Relaxed surfaces of Co7H (R-3m)

Miller indices refer to the conventional cell with roughly a = 2.5 Å, c = 42.6 Å. A slab's termination, or an adsorbate's site, needn't be the most stable one. Unless it was free, the lattice is the bulk crystal's, which may come from another functional.

A (0001) slab (28 Co and 4 H atoms), relaxed in r2SCAN:
32
Lattice="2.4993 0 0 0 4.3289 0 0 0 42.954" pbc="T T F"
H 0 0.021 7.221
Co 1.25 0.72 8.179
Co 0 2.866 8.22
Co 0 0.005 10.185
Co 1.25 2.162 10.168
Co 0 1.442 12.217
Co 1.25 3.606 12.212
Co 1.25 0.721 14.234
Co 0 2.887 14.231
Co 1.25 2.164 16.257
Co 0 4.328 16.258
Co 0 1.443 18.282
Co 1.25 3.607 18.283
Co 1.25 0.721 20.298
Co 0 2.886 20.296
H 0 1.443 21.477
H 1.25 3.607 21.477
Co 0 0 22.658
Co 1.25 2.165 22.656
Co 0 1.443 24.672
Co 1.25 3.608 24.671
Co 1.25 0.722 26.697
Co 0 2.887 26.696
Co 1.25 2.165 28.72
Co 0 4.328 28.723
Co 0 1.444 30.737
Co 1.25 3.61 30.742
Co 1.25 0.723 32.786
Co 0 2.881 32.769
Co 0 0.02 34.734
Co 1.25 2.166 34.775
H 0 2.864 35.733

A (0001) slab (14 Co and 2 H atoms, net moment 0.1 μB), relaxed in r2SCAN with the first 10 atoms held:
16
Lattice="2.4993 0 0 -1.2496 2.1644 0 0 0 41.777" pbc="T T F"
Co 0 1.443 12.22
Co 1.25 0.721 14.244
Co 0 0 16.267
Co 0 1.443 18.287
Co 1.25 0.721 20.3
H 0 1.443 21.477
Co 0 0 22.654
Co 0 1.443 24.667
Co 1.25 0.721 26.687
Co 0 0 28.711
H 0 0 7.225
Co 1.25 0.721 8.168
Co 0 0 10.199
Co 0 1.443 30.727
Co 1.25 0.721 32.767
Co 0 0 34.705
